Relaxed point defects in Cd2ZnSe3 (Cmc21)

Each is one defect in a periodic cell, named by the atoms that it adds and removes. Nearby atoms may have rearranged, and its site needn't be the most stable one. Unless it was free, the lattice is the bulk crystal's, which may come from another functional.

Zn in place of one Se atom (Cd16Se23Zn9, charge -4), loosely relaxed in r2SCAN:
48
Lattice="0 -7.3222 6.8874 0 -7.3222 -6.8874 12.675 0 0" pbc="T T T"
Se 12.576 -8.635 -4.512
Se 6.26 -4.753 -4.368
Se 10.579 -5.013 -4.304
Se 4.431 -8.778 -4.197
Se 8.302 -8.58 -4.216
Zn 0.105 -6.234 -4.13
Cd 4.07 -6.206 -3.46
Zn 6.404 -9.873 -3.356
Cd 2.077 -9.763 -3.395
Cd 10.504 -9.781 -3.39
Cd 8.334 -6.023 -3.396
Zn 1.942 -4.981 -3.308
Se 0.095 -6.167 -1.262
Se 0.016 -13.508 -1.021
Se 6.359 -9.893 -0.9
Se 6.317 -2.57 -0.912
Se 10.696 -2.397 -0.852
Se 8.259 -13.365 -0.754
Se 10.719 -9.637 -0.765
Se 2.059 -2.193 -0.808
Se 1.998 -9.811 -0.739
Se 8.396 -6 -0.727
Se 4.122 -13.146 -0.581
Se 4.517 -6.096 -0.646
Cd 2.198 -4.799 -0.232
Cd 10.59 -12.22 -0.079
Zn 0.134 -8.344 -0.128
Zn 0.013 -1.139 -0.079
Cd 8.436 -8.544 0.039
Cd 10.783 -4.962 -0.03
Cd 8.444 -1.268 -0.005
Zn 6.246 -12.162 0.061
Cd 4.203 -8.588 0.114
Zn 6.401 -4.83 0.131
Cd 4.264 -1.066 0.06
Cd 1.757 -12.183 0.982
Se 12.644 -8.257 2.344
Se 1.997 -4.942 2.521
Se 10.626 -4.955 2.646
Se 6.404 -4.791 2.587
Se 8.374 -8.727 2.698
Se 4.404 -8.487 2.766
Cd 2.054 -9.854 3.2
Cd 10.768 -9.808 3.356
Zn 0.005 -6.086 3.43
Zn 6.301 -9.835 3.491
Cd 8.444 -6.208 3.48
Cd 4.198 -5.985 3.647

Zn in place of one Se atom (Cd16Se23Zn9, charge -1, atomic moments summing to 0.5 μB), relaxed in r2SCAN:
48
Lattice="0 -7.3222 6.8874 0 -7.3222 -6.8874 12.675 0 0" pbc="T T T"
Se 0.001 -8.41 -4.553
Se 10.574 -4.873 -4.456
Se 6.271 -4.743 -4.445
Se 4.332 -8.622 -4.263
Se 1.932 -4.978 -4.266
Se 8.324 -8.6 -4.237
Zn 12.519 -6.124 -3.601
Zn 6.325 -9.816 -3.481
Cd 2.035 -9.717 -3.484
Cd 8.392 -6.042 -3.478
Cd 10.64 -9.671 -3.425
Cd 4.196 -6.096 -3.449
Zn 12.182 -6.488 -1.273
Se 6.428 -9.942 -1.011
Se 6.305 -2.552 -1.003
Se 12.65 -13.58 -0.935
Se 4.356 -13.479 -0.787
Se 8.374 -13.279 -0.82
Se 2.102 -9.773 -0.812
Se 10.944 -9.305 -0.788
Se 4.257 -6.037 -0.797
Se 8.215 -5.997 -0.824
Se 10.6 -2.358 -0.789
Se 1.898 -2.746 -0.691
Cd 10.65 -11.947 -0.199
Cd 4.362 -8.583 -0.06
Cd 8.494 -8.52 -0.054
Zn 0.03 -1.291 -0.11
Cd 2.111 -12.29 -0.02
Zn 6.323 -12.203 -0.021
Cd 10.569 -4.915 0.006
Zn 6.236 -4.817 -0.049
Cd 4.092 -1.41 -0.042
Cd 8.373 -1.171 -0.009
Cd 1.706 -5.75 0.128
Zn 0.546 -8.198 0.267
Se 6.283 -4.746 2.428
Se 4.29 -8.642 2.629
Se 8.292 -8.596 2.612
Se 0.014 -8.439 2.642
Se 1.97 -4.949 2.694
Se 10.667 -4.906 2.72
Zn 6.298 -9.802 3.411
Cd 4.224 -6.11 3.444
Cd 8.375 -6.062 3.411
Cd 10.536 -9.77 3.459
Zn -0.001 -6.139 3.512
Cd 2.078 -9.826 3.586

Zn in place of one Se atom (Cd16Se23Zn9, charge -3, atomic moments summing to 0.5 μB), relaxed in r2SCAN:
48
Lattice="0 -7.3222 6.8874 0 -7.3222 -6.8874 12.675 0 0" pbc="T T T"
Se 12.574 -8.71 -4.568
Se 10.661 -5.029 -4.291
Se 6.279 -4.767 -4.333
Se 4.429 -8.709 -4.179
Se 8.301 -8.573 -4.202
Zn 0.187 -6.336 -4.235
Zn 2.024 -5.042 -3.535
Zn 6.387 -9.861 -3.354
Cd 10.491 -9.794 -3.39
Cd 2.096 -9.739 -3.431
Cd 8.391 -6.012 -3.406
Cd 4.178 -6.192 -3.231
Se 0.102 -6.136 -1.254
Se 12.624 -13.54 -1.036
Se 6.346 -9.905 -0.888
Se 6.313 -2.559 -0.885
Se 10.674 -2.401 -0.892
Se 2.061 -2.262 -0.865
Se 1.993 -9.726 -0.783
Se 10.717 -9.63 -0.768
Se 8.241 -13.361 -0.745
Se 8.379 -5.999 -0.733
Se 4.086 -13.155 -0.542
Se 4.473 -6.08 -0.529
Cd 10.555 -12.21 -0.056
Zn 0.109 -8.3 -0.119
Cd 10.764 -4.948 -0.058
Cd 2.14 -4.816 -0.113
Zn 0.016 -1.194 -0.14
Cd 8.423 -8.542 0.033
Cd 8.45 -1.26 0.011
Zn 6.22 -12.179 0.086
Zn 6.406 -4.81 0.142
Cd 4.231 -1.083 0.067
Cd 4.222 -8.611 0.154
Cd 1.594 -12.041 0.799
Se 0.02 -8.279 2.354
Se 10.608 -4.96 2.621
Se 1.992 -4.941 2.597
Se 6.383 -4.78 2.605
Se 8.38 -8.713 2.694
Se 4.454 -8.469 2.8
Cd 2.153 -9.879 3.161
Cd 10.766 -9.796 3.317
Zn 12.643 -6.096 3.418
Zn 6.333 -9.847 3.52
Cd 8.431 -6.195 3.489
Cd 4.201 -5.978 3.69

Se in place of one Zn atom (Cd32Se49Zn15, charge +2), relaxed in r2SCAN:
96
Lattice="12.675 7.3222 0 -12.675 7.3222 0 0 7.3222 13.7748" pbc="T T T"
Se -0.001 6.254 2.444
Se -6.341 9.911 2.447
Se 6.342 9.911 2.447
Se -0.001 13.469 2.412
Se -4.362 6.027 2.641
Se 4.36 6.027 2.641
Se -10.611 9.729 2.601
Se -1.986 9.678 2.642
Se 1.986 9.676 2.642
Se 10.608 9.73 2.602
Se -4.354 13.335 2.635
Se 4.352 13.336 2.636
Cd -4.268 8.565 3.443
Cd 4.268 8.564 3.443
Se 0.001 15.842 3.44
Cd -2.081 5.023 3.487
Cd 2.079 5.023 3.487
Cd -8.299 8.5 3.492
Zn -0.001 8.502 3.46
Cd 8.299 8.499 3.492
Zn -6.341 12.15 3.458
Zn 6.341 12.149 3.458
Cd -2.157 12.163 3.497
Cd 2.157 12.162 3.497
Se -0.001 8.4 5.913
Se -6.341 12.058 5.908
Se 6.339 12.059 5.908
Se -1.996 4.971 6.117
Se 1.995 4.97 6.116
Se -8.321 8.6 6.118
Se -4.343 8.615 6.094
Se 4.342 8.616 6.095
Se 8.32 8.6 6.118
Se -2.008 12.267 6.122
Se 2.007 12.267 6.121
Se -0.001 15.74 6.071
Zn 0 6.161 6.907
Cd -2.075 9.719 6.906
Cd 2.074 9.719 6.906
Zn -6.322 9.811 6.888
Zn 6.321 9.811 6.889
Cd -8.391 13.414 6.903
Cd -4.286 13.385 6.922
Zn 0 13.371 6.924
Cd 4.284 13.386 6.921
Cd 8.389 13.414 6.903
Cd -10.508 9.803 6.954
Cd 10.507 9.803 6.953
Se -6.337 9.908 9.342
Se 6.337 9.908 9.342
Se 0 6.237 9.358
Se 0 13.568 9.358
Se -8.331 13.352 9.55
Se -2 9.692 9.557
Se 1.999 9.691 9.557
Se -4.347 13.356 9.561
Se 4.346 13.357 9.561
Se 8.33 13.351 9.55
Se -2 17.014 9.573
Se 2 17.013 9.573
Zn 0 8.499 10.288
Cd -4.278 8.564 10.317
Cd 4.279 8.564 10.317
Cd -10.599 12.235 10.333
Zn -6.339 12.158 10.317
Cd -2.079 12.228 10.325
Cd 2.079 12.228 10.325
Zn 6.339 12.158 10.317
Cd 10.599 12.236 10.333
Zn 0 15.822 10.326
Cd -4.285 15.889 10.336
Cd 4.285 15.889 10.337
Se -0.002 8.402 12.769
Se -6.336 12.053 12.78
Se 6.334 12.053 12.78
Se -0.001 15.716 12.783
Se -2 12.293 12.988
Se 2 12.292 12.988
Se -8.315 15.922 12.984
Se -4.346 15.938 12.988
Se 4.345 15.939 12.989
Se 8.314 15.921 12.983
Se -2.002 19.588 12.994
Se 2.002 19.588 12.994
Cd -2.092 9.749 13.62
Cd 2.09 9.748 13.618
Zn 0 20.782 13.646
Cd -8.397 13.388 13.748
Cd 8.396 13.387 13.748
Zn 0 13.467 13.75
Cd -4.286 13.407 13.755
Cd 4.285 13.407 13.755
Cd -2.07 17.045 13.757
Cd 2.068 17.045 13.758
Zn -6.332 17.131 13.754
Zn 6.332 17.131 13.754

Se in place of one Cd atom (Cd31Se49Zn16, charge +2), relaxed in r2SCAN:
96
Lattice="12.675 7.3222 0 -12.675 7.3222 0 0 7.3222 13.7748" pbc="T T T"
Se 2.088 2.422 0.031
Cd -2.153 2.473 0.046
Cd -8.425 5.99 0.036
Cd -4.28 6.094 0.023
Cd 8.423 6.085 0.021
Cd 2.057 9.733 0.028
Zn 6.333 9.811 0.009
Zn -6.286 9.877 0.05
Zn 0.007 13.415 0.046
Zn -0.084 6.146 0.053
Cd 4.357 6.112 0.05
Se -0.027 6.247 2.487
Se -6.316 9.927 2.486
Se 6.34 9.911 2.467
Se -0.001 13.544 2.481
Se -10.676 9.704 2.586
Se -4.354 6.036 2.671
Se 4.358 6.042 2.683
Se -1.992 9.696 2.65
Se 1.993 9.689 2.678
Se 10.665 9.707 2.676
Se 4.336 13.341 2.674
Se -4.344 13.357 2.67
Zn -0.083 15.773 3.428
Cd -2.097 4.917 3.494
Cd 2.073 5.016 3.474
Cd -8.309 8.524 3.464
Zn -0.007 8.519 3.459
Cd -4.242 8.564 3.47
Cd 4.276 8.592 3.472
Cd 8.389 8.562 3.473
Zn -6.323 12.175 3.482
Cd -2.09 12.214 3.476
Cd 2.069 12.211 3.486
Zn 6.343 12.151 3.465
Se -0.008 8.401 5.915
Se -6.339 12.065 5.927
Se 6.335 12.064 5.919
Se 0.022 15.733 5.874
Se 1.996 4.942 6.107
Se -1.994 4.955 6.133
Se -8.346 8.621 6.095
Se -4.34 8.618 6.117
Se 4.346 8.612 6.122
Se 8.337 8.618 6.12
Se -1.993 12.276 6.123
Se 2.003 12.279 6.128
Zn -0.002 6.15 6.88
Cd -2.07 9.742 6.909
Cd 2.067 9.736 6.865
Zn -6.337 9.805 6.875
Zn 6.34 9.808 6.882
Cd -8.404 13.402 6.901
Cd -4.267 13.405 6.895
Cd 4.275 13.404 6.901
Cd 8.402 13.405 6.895
Zn 0.004 13.468 6.868
Cd -2.059 17.058 6.884
Cd 2.067 17.06 6.918
Se -6.343 9.909 9.342
Se -0.002 13.571 9.347
Se -0.001 6.244 9.359
Se 6.342 9.907 9.359
Se 1.991 9.689 9.538
Se -4.347 13.354 9.549
Se 8.328 13.352 9.549
Se -1.984 17.007 9.546
Se -1.995 9.687 9.576
Se -8.336 13.352 9.568
Se 4.341 13.362 9.568
Se 1.991 17.01 9.558
Zn 0.006 8.501 10.273
Cd -4.284 8.562 10.318
Cd 4.264 8.571 10.255
Cd -10.611 12.223 10.321
Zn -6.332 12.158 10.318
Cd -2.078 12.233 10.306
Cd 2.069 12.221 10.25
Zn 6.34 12.163 10.309
Cd 10.595 12.219 10.319
Zn -0.001 15.819 10.33
Cd -4.257 15.886 10.317
Cd 4.273 15.904 10.335
Se 0.002 8.424 12.825
Se -6.336 12.068 12.788
Se 6.351 12.072 12.781
Se 0.014 15.682 12.799
Se 1.996 12.213 13.026
Se -2.015 12.286 12.972
Se -4.379 15.945 12.979
Se 4.33 15.937 12.994
Se 8.324 15.934 12.979
Se -8.359 15.966 13.022
Se -1.986 19.609 12.981
Se 1.979 19.588 12.982
Cd -2.073 17.057 13.771

One Zn vacancy (Cd32Se48Zn15, charge -2), relaxed in r2SCAN:
95
Lattice="12.675 7.3222 0 -12.675 7.3222 0 0 7.3222 13.7748" pbc="T T T"
Cd -8.415 6.08 0.029
Cd -4.255 6.061 0.011
Zn 0 6.134 0.01
Cd 4.256 6.061 0.011
Cd 8.415 6.08 0.029
Cd -2.069 9.748 0.01
Cd 2.069 9.748 0.01
Cd -2.053 2.398 0.128
Cd 2.054 2.398 0.129
Zn 0.001 13.453 0.086
Se 0.001 6.211 2.469
Se -6.337 9.903 2.453
Se 6.339 9.903 2.454
Se 0.001 13.709 2.465
Se -4.337 6.025 2.666
Se 4.339 6.026 2.666
Se -10.801 9.608 2.711
Se 10.802 9.607 2.71
Se -1.991 9.7 2.667
Se 1.992 9.699 2.667
Se -4.328 13.365 2.678
Se 4.329 13.365 2.678
Cd -2.076 4.777 3.388
Cd 2.079 4.777 3.388
Zn 0.001 8.47 3.413
Cd -8.501 8.637 3.391
Cd -4.266 8.566 3.438
Cd 4.268 8.567 3.438
Cd 8.503 8.636 3.391
Zn -6.324 12.165 3.42
Zn 6.325 12.166 3.421
Cd -1.965 12.292 3.381
Cd 1.967 12.29 3.381
Se 0 15.691 5.786
Se 0 8.387 5.889
Se -6.331 12.057 5.897
Se 6.331 12.057 5.897
Se -1.989 4.923 6.08
Se 1.99 4.923 6.079
Se -8.34 8.628 6.082
Se -4.342 8.606 6.101
Se 4.343 8.606 6.101
Se 8.341 8.628 6.081
Se -1.97 12.278 6.075
Se 1.972 12.278 6.075
Cd -4.24 13.411 6.837
Cd 4.24 13.411 6.837
Cd -1.977 16.99 6.84
Cd 1.977 16.99 6.839
Zn 0 6.122 6.853
Zn -6.349 9.797 6.868
Cd -2.063 9.756 6.858
Cd 2.063 9.756 6.858
Zn 6.35 9.797 6.868
Cd -8.429 13.376 6.858
Cd 8.429 13.376 6.857
Zn 0 13.567 6.875
Se 0.001 6.245 9.328
Se -6.335 9.9 9.344
Se 6.337 9.9 9.344
Se 0.001 13.557 9.363
Se -1.987 9.68 9.524
Se 1.987 9.679 9.524
Se -4.339 13.343 9.516
Se 4.34 13.344 9.517
Se 8.331 13.35 9.525
Se -8.33 13.35 9.526
Se -1.991 17.007 9.527
Se 1.992 17.006 9.526
Cd -4.257 8.563 10.334
Cd 4.258 8.564 10.334
Cd -10.608 12.218 10.316
Zn -6.334 12.162 10.316
Cd -2.069 12.212 10.337
Cd 2.07 12.211 10.337
Zn 6.335 12.162 10.316
Cd 10.61 12.219 10.317
Zn 0.001 15.819 10.325
Cd -4.258 15.879 10.321
Cd 4.26 15.88 10.321
Zn 0 8.487 10.36
Se 0 8.389 12.796
Se -6.341 12.062 12.785
Se 6.341 12.062 12.785
Se 0 15.717 12.799
Se -1.99 12.249 12.991
Se 1.992 12.249 12.99
Se -8.345 15.939 12.986
Se -4.341 15.925 12.983
Se 4.343 15.926 12.983
Se 8.347 15.939 12.986
Se -1.995 19.598 12.97
Se 1.996 19.597 12.97
Zn -6.343 17.121 13.763
Zn 6.344 17.121 13.764

One Cd vacancy (Cd31Se48Zn16, charge -2), relaxed in r2SCAN:
95
Lattice="12.675 7.3222 0 -12.675 7.3222 0 0 7.3222 13.7748" pbc="T T T"
Se 0.03 6.244 2.443
Se -10.694 9.679 2.435
Se 0.002 13.581 2.439
Se -6.348 9.896 2.453
Se 6.34 9.903 2.461
Se 4.331 6.015 2.646
Se 2 9.692 2.648
Se 10.705 9.675 2.641
Se 4.36 13.372 2.645
Se -4.333 6.023 2.657
Se -1.989 9.686 2.663
Se -4.341 13.351 2.657
Cd 2.069 4.772 3.381
Cd -2.035 4.891 3.4
Zn 0.012 8.478 3.429
Cd 4.267 8.54 3.426
Cd -8.521 8.625 3.383
Cd -4.285 8.57 3.433
Cd 8.433 8.574 3.424
Zn -6.349 12.151 3.417
Cd -2.046 12.24 3.426
Cd 2.082 12.249 3.4
Zn 6.331 12.168 3.427
Zn 0.11 15.873 3.403
Se 0.012 8.399 5.902
Se -6.339 12.064 5.903
Se 6.337 12.062 5.906
Se 0.014 15.719 5.9
Se -1.987 4.952 6.08
Se 2.001 4.951 6.069
Se -8.325 8.611 6.073
Se -4.334 8.615 6.103
Se 4.349 8.617 6.088
Se 8.334 8.616 6.096
Se -1.984 12.274 6.099
Se 1.998 12.271 6.072
Zn 0.014 6.137 6.878
Cd -2.053 9.736 6.905
Cd 2.079 9.744 6.916
Zn -6.343 9.802 6.876
Zn 6.335 9.805 6.895
Cd -8.417 13.405 6.896
Cd -4.264 13.398 6.892
Cd 4.256 13.406 6.897
Cd 8.415 13.396 6.892
Zn 0.017 13.468 6.89
Cd -2.054 17.059 6.883
Cd 2.084 17.065 6.877
Se 0.014 6.249 9.342
Se -6.333 9.9 9.348
Se 6.32 9.898 9.358
Se 0.032 13.552 9.357
Se 1.998 9.687 9.539
Se -4.33 13.344 9.55
Se -1.99 17.013 9.545
Se 2.009 17.019 9.542
Se -1.971 9.682 9.556
Se 4.323 13.333 9.553
Se -8.322 13.387 9.553
Se 8.335 13.356 9.551
Zn -6.344 12.163 10.328
Zn 6.332 12.157 10.347
Cd 10.625 12.238 10.344
Zn 0.014 15.814 10.323
Cd -4.277 15.891 10.342
Cd 4.273 15.87 10.344
Zn 0.023 8.484 10.441
Cd -4.25 8.577 10.357
Cd -10.588 12.238 10.354
Cd -2.044 12.22 10.363
Cd 4.251 8.593 10.487
Cd 2.065 12.194 10.485
Se 0.219 8.478 12.834
Se -6.36 12.069 12.795
Se 6.332 12.064 12.803
Se 0.018 15.721 12.789
Se -1.973 12.268 13.01
Se -4.341 15.934 12.999
Se 4.363 15.898 13.002
Se 8.38 15.969 13.013
Se -1.982 19.611 12.998
Se 2.021 19.612 13.002
Se 1.974 12.056 13.076
Se -8.497 16.067 13.078
Cd -1.899 9.678 13.724
Cd 4.146 13.316 13.735
Zn 0.114 13.422 13.715
Cd -8.397 13.553 13.735
Zn -6.422 17.072 13.72
Zn 0.018 20.898 13.707
Cd -4.257 13.379 13.76
Cd 8.398 13.413 13.759
Cd -2.057 17.064 13.77
Cd 2.097 17.073 13.756
Zn 6.346 17.128 13.76
